Relaxed structures from a DFT study of an adatom of Ti on free-standing monolayer 2H-MoS2

They can include metastable forms and reference structures, such as a clean host or a free molecule. Learned potentials proposed many of the starting structures, and made any amorphous part.

A slab (Mo36S72Ti, charge +2, net moment 2 μB), relaxed in HSE06:
109
Lattice="18.902 0 0 -9.451 16.3696 0 0 0 19" pbc="T T F"
S -1.577 10.002 7.149
S 1.578 10.002 7.149
S 0.001 12.734 7.149
S 0.001 1.82 7.214
S 3.153 1.819 7.187
S 6.3 1.822 7.163
S 9.452 1.821 7.151
S 12.604 1.822 7.163
S 15.75 1.82 7.187
S -1.58 4.537 7.177
S 1.58 4.537 7.177
S 4.728 4.543 7.163
S 7.877 4.547 7.15
S 11.026 4.547 7.15
S 14.174 4.544 7.163
S -3.153 7.271 7.154
S 0 7.266 7.157
S 3.153 7.271 7.154
S 6.303 7.273 7.151
S 9.451 7.274 7.15
S 12.598 7.273 7.151
S -4.73 10.003 7.154
S 4.73 10.003 7.154
S 7.88 10.002 7.163
S 11.022 10.002 7.163
S -6.311 12.732 7.177
S -3.158 12.736 7.158
S 3.159 12.737 7.158
S 6.311 12.732 7.177
S 9.451 12.728 7.187
S -7.874 15.459 7.215
S -4.731 15.469 7.178
S -1.576 15.464 7.154
S 1.578 15.464 7.154
S 4.732 15.469 7.178
S 7.875 15.459 7.215
Mo 3.169 0.014 8.748
Mo 6.309 0.003 8.713
Mo 9.452 0.003 8.701
Mo 12.594 0.004 8.714
Mo 15.735 0.014 8.749
Mo 1.597 2.736 8.748
Mo 4.736 2.733 8.725
Mo 7.88 2.731 8.704
Mo 11.023 2.731 8.704
Mo 14.167 2.734 8.725
Mo 17.306 2.737 8.748
Mo 0 5.455 8.719
Mo 3.158 5.461 8.713
Mo 6.306 5.457 8.704
Mo 9.451 5.456 8.699
Mo 12.596 5.458 8.704
Mo 15.745 5.461 8.713
Mo -1.577 8.184 8.7
Mo 1.577 8.184 8.7
Mo 4.728 8.183 8.701
Mo 7.877 8.179 8.703
Mo 11.025 8.179 8.704
Mo 14.174 8.183 8.701
Mo -3.151 10.912 8.701
Mo 0 10.913 8.696
Mo 3.152 10.912 8.701
Mo 6.3 10.904 8.713
Mo 9.451 10.901 8.725
Mo 12.602 10.904 8.713
Mo -4.726 13.641 8.719
Mo -1.574 13.643 8.701
Mo 1.575 13.643 8.701
Mo 4.727 13.642 8.719
Mo 7.88 13.618 8.748
Mo 11.023 13.618 8.748
Mo 0 -0.001 8.754
S -1.573 10.004 10.246
S 1.574 10.004 10.246
S 0.001 12.729 10.247
S 3.182 1.836 10.291
S 6.321 1.823 10.262
S 9.452 1.82 10.252
S 12.582 1.824 10.263
S 15.721 1.837 10.291
S 0 1.861 10.292
S 7.881 4.55 10.252
S 11.021 4.55 10.252
S -1.588 4.577 10.273
S 1.589 4.577 10.273
S 4.74 4.561 10.262
S 14.163 4.562 10.262
S -3.154 7.285 10.253
S 0 7.285 10.254
S 3.154 7.285 10.253
S 6.302 7.274 10.251
S 9.451 7.268 10.252
S 12.6 7.274 10.252
S -4.719 9.995 10.253
S 4.719 9.995 10.253
S 7.87 9.983 10.262
S 11.032 9.983 10.262
S -6.281 12.704 10.273
S -3.141 12.727 10.254
S 3.142 12.727 10.254
S 6.282 12.704 10.273
S 9.451 12.695 10.29
S -7.838 15.438 10.292
S 7.839 15.438 10.292
S -4.692 15.456 10.273
S -1.564 15.458 10.253
S 1.565 15.458 10.254
S 4.694 15.457 10.273
Ti 0 0.001 11.851

A slab (Mo36S72Ti, charge +1, net moment 3 μB), relaxed in HSE06:
109
Lattice="18.902 0 0 -9.451 16.3696 0 0 0 19" pbc="T T F"
S -0.005 1.814 7.234
S 3.151 1.82 7.193
S 6.301 1.822 7.177
S 9.453 1.822 7.172
S 12.606 1.822 7.186
S 15.75 1.821 7.211
S -1.581 4.538 7.2
S 1.576 4.543 7.191
S 4.728 4.547 7.178
S 7.879 4.549 7.171
S 11.028 4.549 7.176
S 14.176 4.545 7.189
S -3.153 7.273 7.181
S -0.002 7.268 7.18
S 3.151 7.275 7.173
S 6.304 7.277 7.173
S 9.453 7.277 7.176
S 12.6 7.275 7.18
S -4.729 10.003 7.181
S -1.578 10.002 7.174
S 1.575 10.003 7.172
S 4.729 10.006 7.175
S 7.881 10.007 7.187
S 11.024 10.005 7.189
S -6.311 12.732 7.2
S -3.157 12.733 7.18
S -0.001 12.732 7.171
S 3.157 12.736 7.179
S 6.31 12.736 7.197
S 9.451 12.731 7.212
S -7.882 15.458 7.233
S -4.728 15.463 7.19
S -1.575 15.462 7.172
S 1.578 15.462 7.174
S 4.733 15.467 7.196
S 7.885 15.466 7.246
Mo 6.309 0.003 8.727
Mo 9.451 0.002 8.72
Mo 12.594 0.001 8.733
Mo 4.733 2.733 8.734
Mo 7.879 2.731 8.721
Mo 11.023 2.731 8.726
Mo 14.168 2.734 8.747
Mo -3.155 5.462 8.738
Mo 0 5.457 8.739
Mo 3.156 5.462 8.728
Mo 6.305 5.458 8.721
Mo 9.452 5.457 8.722
Mo 12.598 5.459 8.73
Mo -4.726 8.185 8.729
Mo -1.576 8.185 8.726
Mo 1.576 8.185 8.722
Mo 4.727 8.184 8.721
Mo 7.876 8.182 8.726
Mo 11.026 8.182 8.73
Mo -6.298 10.907 8.738
Mo -3.151 10.912 8.726
Mo -0.001 10.913 8.719
Mo 3.149 10.912 8.722
Mo 6.298 10.907 8.734
Mo 9.452 10.904 8.748
Mo -4.725 13.641 8.738
Mo -1.575 13.642 8.721
Mo 1.574 13.642 8.721
Mo 4.723 13.641 8.741
Mo 0.003 0 8.782
Mo 3.171 0.014 8.752
Mo 15.731 0.009 8.768
Mo 1.597 2.738 8.753
Mo 17.304 2.734 8.765
Mo 7.873 13.621 8.77
Mo 11.021 13.619 8.766
S 3.175 1.833 10.296
S 6.315 1.823 10.275
S 9.449 1.82 10.27
S 12.584 1.821 10.283
S 15.725 1.832 10.312
S 0.017 1.86 10.309
S 7.878 4.549 10.27
S 11.021 4.549 10.274
S -1.584 4.571 10.294
S 1.589 4.571 10.286
S 4.736 4.557 10.275
S 14.166 4.56 10.287
S -3.152 7.285 10.279
S 0.002 7.284 10.276
S 3.153 7.283 10.271
S 6.3 7.274 10.271
S 9.45 7.271 10.274
S 12.6 7.275 10.277
S -4.718 9.998 10.279
S -1.573 10.005 10.271
S 1.573 10.004 10.268
S 4.718 9.997 10.273
S 7.869 9.989 10.284
S 11.032 9.989 10.287
S -6.284 12.712 10.294
S -3.142 12.73 10.275
S -0.001 12.731 10.268
S 3.14 12.727 10.275
S 6.278 12.707 10.296
S 9.45 12.704 10.313
S -7.828 15.454 10.308
S -4.697 15.461 10.285
S -1.567 15.46 10.271
S 1.566 15.458 10.272
S 4.692 15.454 10.295
S 7.773 15.402 10.402
Ti 9.451 16.363 11.829

A slab (Mo36S72Ti, charge +1, net moment 3 μB), relaxed in HSE06:
109
Lattice="18.902 0 0 -9.451 16.3696 0 0 0 19" pbc="T T F"
S 6.299 1.812 7.311
S 9.455 1.812 7.311
S 4.721 4.543 7.308
S 7.876 4.543 7.293
S 11.032 4.543 7.308
S -3.144 7.256 7.342
S -0.005 7.256 7.342
S 3.144 7.275 7.31
S 6.299 7.276 7.292
S 9.454 7.276 7.293
S 12.608 7.275 7.31
S -4.723 10.004 7.32
S -1.574 9.997 7.325
S 1.574 10.004 7.32
S 4.722 10.009 7.311
S 7.876 10.009 7.307
S 11.031 10.008 7.31
S -6.313 12.745 7.342
S -3.155 12.735 7.326
S 0.006 12.735 7.326
S 3.165 12.746 7.343
S -4.744 15.464 7.343
S -1.574 15.458 7.32
S 1.595 15.464 7.343
S 3.143 1.81 7.352
S 12.61 1.81 7.352
S -1.575 4.497 7.421
S 1.565 4.543 7.352
S 14.187 4.543 7.352
S 6.299 12.742 7.352
S 9.455 12.742 7.352
S -7.918 15.484 7.422
S 4.77 15.484 7.423
S -0.022 1.805 7.478
S 15.775 1.804 7.478
S 7.877 15.485 7.478
Mo 7.876 2.729 8.85
Mo 6.305 5.458 8.842
Mo 9.448 5.458 8.843
Mo 4.728 8.183 8.85
Mo 7.876 8.18 8.842
Mo 11.025 8.183 8.85
Mo 3.159 0.003 8.92
Mo 6.304 0 8.871
Mo 9.449 0 8.871
Mo 12.594 0.003 8.921
Mo 4.74 2.732 8.869
Mo 11.013 2.731 8.87
Mo 1.619 2.752 8.923
Mo 14.134 2.752 8.923
Mo 0.007 5.462 8.92
Mo 3.162 5.466 8.869
Mo 12.591 5.466 8.869
Mo 15.745 5.462 8.92
Mo -4.727 8.186 8.87
Mo -1.575 8.185 8.884
Mo 1.578 8.186 8.87
Mo -6.3 10.909 8.87
Mo -3.15 10.912 8.87
Mo 0.001 10.912 8.87
Mo 3.15 10.91 8.871
Mo 6.298 10.898 8.869
Mo 9.455 10.897 8.869
Mo -4.724 13.64 8.884
Mo -1.574 13.641 8.87
Mo 1.575 13.641 8.885
Mo 4.725 13.632 8.921
Mo 7.877 13.591 8.922
Mo 11.029 13.631 8.92
Mo 15.752 -0.002 9.037
Mo -1.574 2.729 9.035
Mo -9.449 16.368 9.036
S 6.319 1.825 10.411
S 9.434 1.825 10.411
S 4.749 4.56 10.407
S 7.876 4.552 10.392
S 11.004 4.56 10.407
S -3.159 7.3 10.439
S 0.01 7.3 10.438
S 3.165 7.286 10.41
S 6.306 7.272 10.392
S 9.446 7.272 10.392
S 12.587 7.286 10.41
S -4.725 10.003 10.418
S -1.575 10.01 10.422
S 1.576 10.003 10.418
S 4.723 9.985 10.41
S 7.876 9.976 10.406
S 11.029 9.984 10.41
S -6.282 12.71 10.439
S -3.144 12.728 10.422
S -0.005 12.728 10.422
S 3.134 12.71 10.439
S -4.698 15.455 10.439
S -1.575 15.46 10.418
S 1.549 15.455 10.439
S 3.212 1.835 10.453
S 12.541 1.835 10.453
S -1.575 4.609 10.501
S 1.621 4.591 10.452
S 14.132 4.591 10.452
S 6.286 12.669 10.453
S 9.468 12.669 10.452
S -7.821 15.429 10.501
S 4.673 15.429 10.502
S 0.156 1.909 10.597
S 15.599 1.909 10.599
S 7.878 15.278 10.601
Ti 17.331 0.909 11.708

A slab (Mo36S72Ti, charge +1, net moment 1 μB), relaxed in HSE06:
109
Lattice="18.902 0 0 -9.451 16.3696 0 0 0 19" pbc="T T F"
S -0.008 1.829 7.239
S 3.152 1.819 7.208
S 6.302 1.821 7.192
S 9.453 1.821 7.187
S 12.605 1.821 7.202
S 15.748 1.821 7.23
S -1.583 4.544 7.212
S 1.578 4.544 7.204
S 4.728 4.546 7.192
S 7.879 4.548 7.186
S 11.028 4.547 7.191
S 14.175 4.545 7.204
S -3.153 7.274 7.194
S -0.001 7.27 7.194
S 3.152 7.275 7.187
S 6.304 7.276 7.187
S 9.453 7.276 7.191
S 12.6 7.274 7.194
S -4.727 10.001 7.194
S -1.576 10.002 7.188
S 1.577 10.003 7.186
S 4.73 10.005 7.191
S 7.88 10.005 7.203
S 11.024 10.003 7.205
S -6.307 12.725 7.213
S -3.155 12.733 7.194
S 0.001 12.732 7.186
S 3.159 12.736 7.195
S 6.313 12.737 7.217
S 9.452 12.727 7.23
S -7.869 15.447 7.238
S -4.726 15.463 7.204
S -1.574 15.461 7.187
S 1.579 15.462 7.191
S 4.736 15.467 7.217
S 7.882 15.463 7.259
Mo 6.31 0.001 8.742
Mo 9.451 0.001 8.735
Mo 4.734 2.732 8.749
Mo 7.879 2.73 8.736
Mo 11.022 2.73 8.741
Mo 3.157 5.463 8.742
Mo 6.305 5.458 8.736
Mo 9.451 5.456 8.737
Mo 12.597 5.458 8.744
Mo -4.725 8.184 8.742
Mo -1.576 8.186 8.74
Mo 1.577 8.185 8.736
Mo 4.727 8.184 8.736
Mo 7.876 8.18 8.741
Mo 11.026 8.18 8.744
Mo -3.149 10.911 8.74
Mo 0.001 10.913 8.733
Mo 3.15 10.912 8.737
Mo -1.573 13.641 8.736
Mo 1.574 13.641 8.737
Mo 0.017 0.007 8.763
Mo 3.173 0.011 8.766
Mo 12.594 0.001 8.75
Mo 15.727 0.014 8.792
Mo 1.597 2.74 8.766
Mo 14.166 2.734 8.764
Mo 17.297 2.746 8.781
Mo -3.155 5.466 8.752
Mo 0 5.458 8.752
Mo -6.294 10.903 8.753
Mo 6.298 10.905 8.751
Mo 9.451 10.9 8.765
Mo -4.723 13.639 8.752
Mo 4.724 13.64 8.76
Mo 7.876 13.613 8.793
Mo 11.028 13.606 8.781
S 3.176 1.833 10.308
S 6.315 1.822 10.29
S 9.449 1.819 10.285
S 12.582 1.821 10.3
S 15.722 1.84 10.329
S 0.008 1.86 10.312
S 7.878 4.548 10.285
S 11.02 4.548 10.289
S -1.585 4.579 10.309
S 1.59 4.571 10.3
S 4.736 4.557 10.29
S 14.165 4.562 10.301
S -3.151 7.287 10.294
S 0.003 7.284 10.289
S 3.154 7.283 10.286
S 6.3 7.272 10.286
S 9.45 7.269 10.289
S 12.601 7.275 10.292
S -4.715 9.996 10.294
S -1.571 10.005 10.285
S 1.574 10.004 10.283
S 4.718 9.995 10.289
S 7.869 9.985 10.3
S 11.034 9.985 10.301
S -6.277 12.706 10.309
S -3.14 12.728 10.29
S 0 12.73 10.283
S 3.139 12.725 10.292
S 6.278 12.703 10.314
S 9.455 12.696 10.329
S -7.833 15.445 10.314
S -4.696 15.459 10.3
S -1.566 15.458 10.286
S 1.565 15.457 10.289
S 4.689 15.454 10.314
S 7.756 15.391 10.438
Ti 9.423 16.352 11.814

A slab (Mo36S72Ti), relaxed in HSE06:
109
Lattice="18.902 0 0 -9.451 16.3696 0 0 0 19" pbc="T T F"
S 6.278 1.821 7.233
S 9.442 1.82 7.208
S 12.598 1.828 7.207
S 15.718 1.805 7.188
S 4.708 4.537 7.244
S 7.865 4.545 7.214
S 11.021 4.547 7.203
S 14.177 4.544 7.208
S -1.542 4.587 7.205
S -3.145 7.281 7.209
S 0.009 7.264 7.234
S 3.141 7.254 7.233
S 6.294 7.267 7.214
S 9.448 7.273 7.203
S 12.603 7.276 7.202
S -4.723 10.005 7.206
S -1.571 10.002 7.21
S 1.575 9.996 7.215
S 4.722 9.994 7.208
S 7.874 9.999 7.203
S 11.028 10.004 7.202
S -6.293 12.733 7.209
S -3.149 12.735 7.21
S 0 12.732 7.207
S 3.15 12.727 7.204
S 6.307 12.723 7.207
S 9.449 12.733 7.208
S 7.847 15.438 7.188
S -7.824 15.468 7.205
S -4.731 15.473 7.234
S -1.581 15.464 7.215
S 1.571 15.462 7.204
S 4.719 15.456 7.202
S 0.038 1.84 7.317
S 3.068 1.856 7.345
S 1.566 4.457 7.345
Mo 17.271 2.739 8.708
Mo 11.025 8.184 8.748
Mo 9.432 16.315 8.708
Mo 6.29 16.363 8.744
Mo 9.451 0.001 8.756
Mo 12.598 0.002 8.751
Mo 4.733 2.733 8.806
Mo 7.875 2.728 8.764
Mo 11.019 2.73 8.754
Mo 14.166 2.735 8.761
Mo -3.15 5.461 8.752
Mo -0.001 5.47 8.81
Mo 3.159 5.461 8.806
Mo 6.3 5.456 8.771
Mo 9.449 5.457 8.753
Mo 12.598 5.458 8.751
Mo -4.725 8.187 8.754
Mo -1.575 8.19 8.764
Mo 1.575 8.189 8.776
Mo 4.725 8.184 8.764
Mo 7.875 8.183 8.753
Mo -6.298 10.912 8.754
Mo -3.148 10.914 8.755
Mo 0.002 10.915 8.758
Mo 3.151 10.912 8.756
Mo 6.299 10.906 8.754
Mo 9.451 10.909 8.751
Mo -7.871 13.639 8.752
Mo -4.721 13.639 8.764
Mo -1.572 13.641 8.758
Mo 1.576 13.642 8.752
Mo 4.725 13.637 8.751
Mo 7.877 13.628 8.761
Mo -6.289 16.361 8.81
Mo -3.147 16.367 8.776
Mo 1.525 2.699 9.004
S 6.324 1.813 10.33
S 9.452 1.818 10.305
S 12.587 1.82 10.3
S 15.735 1.807 10.341
S -1.584 4.521 10.308
S 7.884 4.549 10.309
S 4.745 4.558 10.347
S 11.024 4.55 10.3
S 14.17 4.563 10.299
S -3.154 7.276 10.306
S -0.008 7.305 10.333
S 3.157 7.298 10.33
S 6.306 7.281 10.309
S 9.453 7.276 10.299
S 12.598 7.278 10.297
S -4.725 10.004 10.301
S -1.576 10.011 10.307
S 1.576 10.015 10.311
S 4.726 10.004 10.305
S 7.877 10 10.3
S 11.027 10 10.297
S -6.302 12.728 10.306
S -3.144 12.727 10.307
S 0.004 12.734 10.303
S 3.151 12.732 10.3
S 6.295 12.718 10.3
S 9.461 12.718 10.299
S -4.704 15.439 10.333
S -7.902 15.465 10.308
S -1.564 15.455 10.311
S 1.576 15.46 10.301
S 4.718 15.456 10.294
S 7.858 15.451 10.341
S 3.237 1.775 10.385
S 1.581 4.644 10.385
Ti 18.102 1.356 10.804
S 0.806 2.284 11.812

A slab (Mo36S72Ti, charge -1, net moment 1 μB), relaxed in r2SCAN+rVV10:
109
Lattice="19.0338 0 0 -9.5169 16.4837 0 0 0 19" pbc="T T F"
S 3.162 1.824 7.419
S 6.341 1.823 7.385
S 9.521 1.823 7.385
S 12.7 1.824 7.419
S 1.576 4.572 7.419
S 4.753 4.575 7.38
S 7.931 4.574 7.371
S 11.109 4.575 7.38
S 14.287 4.572 7.419
S -3.166 7.31 7.404
S -0.005 7.311 7.404
S 3.164 7.326 7.385
S 6.342 7.328 7.37
S 9.521 7.328 7.371
S 12.698 7.326 7.385
S -4.755 10.075 7.391
S -1.586 10.068 7.395
S 1.584 10.075 7.391
S 4.754 10.08 7.385
S 7.931 10.08 7.38
S 11.108 10.08 7.385
S -6.355 12.833 7.404
S -3.176 12.822 7.395
S 0.004 12.822 7.395
S 3.183 12.833 7.404
S 6.345 12.833 7.419
S 9.518 12.832 7.419
S -4.774 15.57 7.404
S -1.586 15.564 7.391
S 1.603 15.57 7.404
S -0.003 1.829 7.5
S 15.864 1.83 7.499
S -1.586 4.523 7.472
S -7.979 15.595 7.472
S 4.807 15.595 7.472
S 7.931 15.569 7.498
Mo 7.931 2.745 8.932
Mo 4.769 2.75 8.948
Mo 11.093 2.75 8.948
Mo 3.181 5.501 8.948
Mo 6.347 5.495 8.926
Mo 9.516 5.495 8.926
Mo 12.681 5.501 8.947
Mo -4.755 8.244 8.948
Mo 1.583 8.245 8.948
Mo 4.757 8.242 8.931
Mo 7.931 8.24 8.926
Mo 11.105 8.242 8.932
Mo -6.34 10.99 8.948
Mo -3.171 10.989 8.948
Mo -0.001 10.989 8.948
Mo 3.168 10.99 8.948
Mo 6.343 10.978 8.948
Mo 9.519 10.978 8.948
Mo -1.586 13.735 8.948
Mo -3.171 16.479 8.948
Mo -0.001 16.479 8.948
Mo 3.184 0.004 8.982
Mo 12.678 0.004 8.982
Mo 15.914 0.028 9.044
Mo 18.982 0.027 9.044
Mo 17.447 2.69 9.044
Mo 1.626 2.769 8.998
Mo 14.236 2.768 8.998
Mo 0.01 5.502 8.982
Mo 15.853 5.501 8.982
Mo -1.586 8.242 8.957
Mo -4.758 13.735 8.957
Mo 1.586 13.736 8.957
Mo 4.757 13.724 8.982
Mo 7.931 13.692 8.998
Mo 11.105 13.724 8.982
S 3.225 1.838 10.532
S 6.358 1.833 10.496
S 9.504 1.833 10.496
S 12.637 1.838 10.532
S -1.586 4.586 10.538
S 1.619 4.62 10.532
S 4.776 4.588 10.495
S 7.931 4.581 10.481
S 11.087 4.588 10.495
S 14.243 4.62 10.532
S -3.174 7.343 10.52
S 0.003 7.343 10.52
S 3.181 7.336 10.496
S 6.347 7.324 10.481
S 9.515 7.324 10.481
S 12.681 7.336 10.496
S -4.756 10.074 10.504
S -1.586 10.077 10.506
S 1.585 10.074 10.504
S 4.754 10.061 10.496
S 7.931 10.053 10.496
S 11.108 10.061 10.496
S -6.331 12.81 10.52
S -3.168 12.818 10.506
S -0.003 12.818 10.506
S 3.159 12.81 10.52
S 6.325 12.771 10.532
S 9.537 12.771 10.532
S -7.925 15.564 10.537
S -4.742 15.561 10.52
S -1.586 15.565 10.504
S 1.571 15.561 10.52
S 4.754 15.564 10.537
S 0.18 1.936 10.788
S 15.682 1.935 10.787
S 7.932 15.361 10.786
Ti 17.448 0.917 11.63

A slab (Mo36S72Ti, charge -1, net moment 5 μB), relaxed in r2SCAN+rVV10:
109
Lattice="19.0338 0 0 -9.5169 16.4837 0 0 0 19" pbc="T T F"
S 3.178 1.831 7.241
S 6.343 1.83 7.235
S 9.518 1.83 7.229
S 12.694 1.832 7.234
S 15.86 1.834 7.241
S -1.584 4.575 7.241
S 1.585 4.574 7.24
S 4.757 4.575 7.234
S 7.93 4.578 7.228
S 11.105 4.578 7.228
S 14.278 4.578 7.234
S -3.171 7.329 7.23
S 0 7.324 7.233
S 3.17 7.326 7.23
S 6.343 7.325 7.228
S 9.517 7.327 7.228
S 12.69 7.328 7.229
S -4.757 10.075 7.23
S -1.585 10.074 7.23
S 1.585 10.073 7.229
S 4.755 10.073 7.23
S 7.931 10.075 7.234
S 11.101 10.076 7.235
S -6.347 12.823 7.241
S -3.173 12.821 7.234
S 0.001 12.819 7.23
S 3.174 12.822 7.233
S 6.346 12.823 7.24
S 9.516 12.816 7.241
S -4.76 15.567 7.242
S -1.584 15.565 7.231
S 1.587 15.566 7.23
S 4.763 15.569 7.24
S 0.002 1.823 7.28
S -7.936 15.569 7.28
S 7.937 15.572 7.28
Mo 0.001 -0.001 8.819
Mo 3.193 0.018 8.804
Mo 9.519 -0.001 8.785
Mo 15.843 0.02 8.803
Mo 4.762 2.747 8.796
Mo 7.935 2.747 8.784
Mo 11.102 2.748 8.784
Mo 14.275 2.749 8.796
Mo 1.615 2.752 8.803
Mo 17.422 2.753 8.803
Mo -3.172 5.503 8.788
Mo 0 5.499 8.797
Mo 3.173 5.5 8.789
Mo 6.346 5.495 8.784
Mo 9.517 5.494 8.782
Mo 12.688 5.497 8.784
Mo -4.758 8.243 8.785
Mo -1.584 8.245 8.786
Mo 1.584 8.244 8.786
Mo 4.757 8.241 8.784
Mo 7.929 8.238 8.784
Mo 11.103 8.239 8.785
Mo -6.339 10.985 8.789
Mo -3.169 10.989 8.787
Mo 0 10.989 8.786
Mo 3.168 10.989 8.786
Mo 6.337 10.984 8.788
Mo 9.515 10.986 8.796
Mo -4.753 13.733 8.798
Mo -1.583 13.733 8.787
Mo 1.585 13.734 8.786
Mo 4.753 13.734 8.797
Mo 7.938 13.709 8.803
Mo 11.095 13.708 8.803
Mo -3.164 16.48 8.789
Mo 3.167 16.481 8.788
S 6.355 1.831 10.344
S 9.519 1.831 10.339
S 12.683 1.832 10.343
S 4.763 4.585 10.344
S 7.933 4.579 10.338
S 11.103 4.58 10.338
S 14.272 4.587 10.343
S -3.172 7.333 10.342
S 0 7.332 10.345
S 3.171 7.331 10.342
S 6.343 7.325 10.339
S 9.516 7.324 10.338
S 12.689 7.327 10.339
S -4.754 10.071 10.343
S -1.584 10.074 10.343
S 1.584 10.073 10.342
S 4.752 10.069 10.342
S 7.925 10.065 10.344
S 11.106 10.066 10.344
S -3.165 12.817 10.346
S 0.002 12.818 10.343
S 3.166 12.817 10.345
S -1.579 15.564 10.343
S 1.583 15.565 10.342
S 3.19 1.839 10.37
S 15.846 1.841 10.369
S -1.594 4.594 10.35
S 1.594 4.593 10.351
S -6.335 12.806 10.352
S 6.334 12.805 10.35
S 9.515 12.801 10.37
S -4.739 15.566 10.351
S 4.742 15.567 10.351
S 0.001 1.909 10.465
S -7.864 15.528 10.466
S 7.864 15.529 10.465
Ti 0 0.001 11.772

A slab (Mo36S72Ti, charge -1, net moment 1 μB), relaxed in r2SCAN+rVV10:
109
Lattice="19.0338 0 0 -9.5169 16.4837 0 0 0 19" pbc="T T F"
S 6.34 1.827 7.437
S 1.575 4.62 7.443
S 4.752 4.577 7.438
S 7.936 4.582 7.447
S 3.174 7.348 7.438
S 1.591 10.083 7.447
S 0.012 12.817 7.446
S -4.726 15.536 7.44
S -1.566 15.557 7.435
S 3.15 1.819 7.467
S 9.528 1.833 7.451
S 12.708 1.836 7.499
S -0.05 1.922 7.49
S -1.61 4.579 7.506
S 11.111 4.581 7.474
S 14.277 4.563 7.51
S -3.182 7.321 7.483
S -0.012 7.334 7.457
S 6.352 7.335 7.453
S 9.522 7.333 7.475
S 12.686 7.324 7.487
S -4.766 10.066 7.482
S -1.589 10.07 7.456
S 4.771 10.091 7.462
S 7.944 10.087 7.502
S 11.09 10.083 7.511
S -6.356 12.797 7.505
S -3.169 12.804 7.455
S 3.196 12.833 7.478
S -7.875 15.477 7.487
S 1.608 15.568 7.46
S 15.863 1.795 7.59
S 9.487 12.841 7.592
S 6.385 12.857 7.563
S 4.809 15.583 7.561
S 8.031 15.625 7.78
Mo 0.297 0.168 9.03
Mo 4.755 2.745 8.994
Mo 7.927 2.744 8.995
Mo 11.095 2.748 9.028
Mo 1.562 2.824 9.018
Mo 0.002 5.522 9.028
Mo 3.176 5.522 8.993
Mo 6.34 5.492 8.996
Mo 9.514 5.493 9.018
Mo 12.683 5.496 9.045
Mo -4.759 8.241 9.04
Mo 4.757 8.247 9.003
Mo 7.928 8.234 9.03
Mo 11.102 8.235 9.046
Mo -1.587 8.252 9.021
Mo 1.586 8.254 9.001
Mo -3.163 10.982 9.021
Mo 0.003 10.99 9.004
Mo 3.168 10.989 9.016
Mo -4.732 13.722 9.025
Mo -1.575 13.729 8.999
Mo 1.584 13.732 9.015
Mo -6.287 16.424 9.014
Mo -3.145 16.472 8.99
Mo 0.004 16.478 9.001
Mo 12.67 -0.001 9.051
Mo 14.26 2.751 9.092
Mo 17.413 2.793 9.106
Mo -3.179 5.512 9.058
Mo -6.332 10.974 9.058
Mo 6.335 10.973 9.054
Mo 9.513 10.974 9.095
Mo 4.74 13.726 9.088
Mo 11.129 13.682 9.105
Mo 15.82 0.004 9.197
Mo 7.915 13.7 9.199
S 3.176 1.832 10.544
S 6.341 1.827 10.543
S 4.753 4.576 10.544
S 9.497 1.825 10.56
S 12.648 1.833 10.612
S -1.584 4.648 10.623
S 1.61 4.638 10.573
S 7.917 4.57 10.555
S 11.085 4.577 10.585
S 14.26 4.602 10.62
S -3.166 7.349 10.597
S 3.174 7.34 10.555
S 6.33 7.311 10.562
S 9.507 7.31 10.586
S 12.688 7.325 10.599
S 0.009 7.352 10.573
S 7.912 10.037 10.615
S 11.117 10.048 10.621
S -4.734 10.065 10.597
S -1.573 10.08 10.573
S 1.581 10.073 10.563
S 4.734 10.05 10.58
S -6.281 12.786 10.622
S -3.144 12.815 10.571
S -0.002 12.816 10.562
S 3.134 12.799 10.596
S -4.693 15.558 10.57
S -1.573 15.561 10.553
S 1.554 15.558 10.578
S 15.828 1.87 10.686
S 0.02 2.002 10.717
S 6.275 12.731 10.658
S 9.535 12.775 10.688
S -7.76 15.497 10.715
S 4.644 15.553 10.656
S 7.461 15.304 11.109
Ti 9.336 16.369 11.565
